Relaxed structures from a DFT study of HF adsorbed on bare Ge(111), with adatoms and rest atoms (2×2)

They can include metastable forms and reference structures, such as a clean host or a free molecule. Learned potentials proposed many of the starting structures, and made any amorphous part.

A slab (FGe75H13), relaxed in r2SCAN+rVV10 with the first 36 atoms held:
89
Lattice="13.8561 0 0 -6.928 11.9997 0 0 0 27" pbc="T T F"
H 0.021 0.011 5.003
H 6.934 0.01 5
H 3.463 1.998 5.003
H 10.391 2.024 5.003
H 0.006 4.01 5
H 6.949 4.011 5.003
H 3.463 6.024 5.003
H 10.391 5.998 5.003
H 0.021 8.011 5.003
H 6.934 8.01 5
H -3.465 10.024 5.003
H 3.463 9.998 5.003
Ge 0 0 6.544
Ge 6.928 0 6.544
Ge 3.464 2 6.544
Ge 10.392 2 6.544
Ge 0 4 6.544
Ge 6.928 4 6.544
Ge -3.464 6 6.544
Ge 3.464 6 6.544
Ge 0 8 6.544
Ge 6.928 8 6.544
Ge -3.464 10 6.544
Ge 3.464 10 6.544
Ge 4.619 0 7.36
Ge 11.547 0 7.36
Ge 1.155 2 7.36
Ge 8.083 2 7.36
Ge -2.309 4 7.36
Ge 4.619 4 7.36
Ge 1.155 6 7.36
Ge 8.083 6 7.36
Ge -2.309 8 7.36
Ge 4.619 8 7.36
Ge -5.773 10 7.36
Ge 1.155 10 7.36
Ge 4.701 0.004 9.796
Ge 11.549 0.004 9.839
Ge 8.045 1.933 9.795
Ge 1.12 2.072 9.795
Ge -2.23 4.005 9.795
Ge 4.626 4.006 9.836
Ge 1.12 5.939 9.793
Ge 8.046 6.073 9.796
Ge -2.308 8.009 9.836
Ge 4.7 8.005 9.795
Ge 8.044 9.934 9.796
Ge 1.119 10.072 9.795
Ge 2.311 0 10.239
Ge 9.237 4.001 10.238
Ge 2.312 8.004 10.245
Ge 9.257 0.002 10.733
Ge 5.767 2.019 10.73
Ge 12.696 1.991 10.727
Ge 2.332 4.004 10.718
Ge -1.162 6.022 10.718
Ge 5.767 5.991 10.732
Ge -4.599 8.003 10.73
Ge -1.159 9.989 10.732
Ge 5.766 10.018 10.733
Ge 2.321 0.015 12.622
Ge 9.245 4.018 12.622
Ge 2.325 8.026 12.625
Ge 9.075 0.005 13.235
Ge 5.867 1.863 13.232
Ge -1.085 2.121 13.231
Ge 2.168 4.012 13.213
Ge -1.073 5.884 13.213
Ge 5.856 6.151 13.235
Ge 9.072 8.012 13.232
Ge 5.859 9.862 13.235
Ge -1.066 10.147 13.235
Ge 3.422 1.921 13.773
Ge 10.332 2.096 13.777
Ge 7.035 4.008 13.768
Ge 10.344 5.924 13.772
Ge 3.412 6.102 13.775
Ge 0.114 8.006 13.775
Ge 3.417 9.919 13.793
Ge -3.511 10.096 13.769
Ge -6.814 11.996 13.778
Ge 0 4 14.393
Ge 6.931 0.004 14.487
Ge 6.93 8.005 14.487
Ge 2.318 0.007 15.206
Ge 9.239 4.011 15.206
Ge 2.293 7.973 15.222
H 0.6 5.062 16.371
F 0.964 5.704 16.964

A slab (FGe75H13), relaxed in r2SCAN+rVV10 with the first 36 atoms held:
89
Lattice="13.8561 0 0 -6.928 11.9997 0 0 0 27" pbc="T T F"
H 0.021 0.011 5.003
H 6.934 0.01 5
H 3.463 1.998 5.003
H 10.391 2.024 5.003
H 0.006 4.01 5
H 6.949 4.011 5.003
H 3.463 6.024 5.003
H 10.391 5.998 5.003
H 0.021 8.011 5.003
H 6.934 8.01 5
H -3.465 10.024 5.003
H 3.463 9.998 5.003
Ge 0 0 6.544
Ge 6.928 0 6.544
Ge 3.464 2 6.544
Ge 10.392 2 6.544
Ge 0 4 6.544
Ge 6.928 4 6.544
Ge -3.464 6 6.544
Ge 3.464 6 6.544
Ge 0 8 6.544
Ge 6.928 8 6.544
Ge -3.464 10 6.544
Ge 3.464 10 6.544
Ge 4.619 0 7.36
Ge 11.547 0 7.36
Ge 1.155 2 7.36
Ge 8.083 2 7.36
Ge -2.309 4 7.36
Ge 4.619 4 7.36
Ge 1.155 6 7.36
Ge 8.083 6 7.36
Ge -2.309 8 7.36
Ge 4.619 8 7.36
Ge -5.773 10 7.36
Ge 1.155 10 7.36
Ge 4.702 0.005 9.796
Ge 11.549 0.004 9.838
Ge 8.046 1.934 9.795
Ge 1.12 2.071 9.795
Ge -2.229 4.006 9.793
Ge 4.624 4.006 9.838
Ge 1.118 5.937 9.793
Ge 8.047 6.073 9.796
Ge -2.308 8.009 9.835
Ge 4.7 8.005 9.796
Ge 8.045 9.933 9.796
Ge 1.119 10.073 9.796
Ge 2.312 0 10.239
Ge 9.238 4.002 10.239
Ge 2.311 8.002 10.24
Ge 9.258 0.004 10.732
Ge 5.768 2.019 10.732
Ge 12.696 1.99 10.724
Ge 2.33 4.004 10.724
Ge -1.164 6.023 10.717
Ge 5.768 5.99 10.732
Ge -4.598 8.003 10.732
Ge -1.159 9.989 10.732
Ge 5.766 10.018 10.732
Ge 2.324 0.019 12.623
Ge 9.248 4.023 12.622
Ge 2.324 8.026 12.623
Ge 9.077 0.011 13.234
Ge 5.872 1.866 13.234
Ge -1.081 2.128 13.225
Ge 2.177 4.015 13.223
Ge -1.069 5.881 13.209
Ge 5.864 6.152 13.235
Ge 9.079 8.012 13.235
Ge 5.865 9.862 13.234
Ge -1.065 10.15 13.235
Ge 0.114 0.001 13.773
Ge 3.428 1.92 13.778
Ge 10.337 2.102 13.775
Ge 7.042 4.009 13.772
Ge 10.353 5.926 13.778
Ge 3.42 6.109 13.775
Ge 0.11 8.007 13.772
Ge 3.421 9.923 13.781
Ge -3.509 10.098 13.77
Ge 0.01 4 14.399
Ge 6.934 0.005 14.489
Ge 6.935 8.005 14.489
Ge 2.317 0.005 15.207
Ge 9.253 4.018 15.209
Ge 2.298 8.003 15.21
H -0.64 5.237 16.296
F -1.011 5.952 16.786
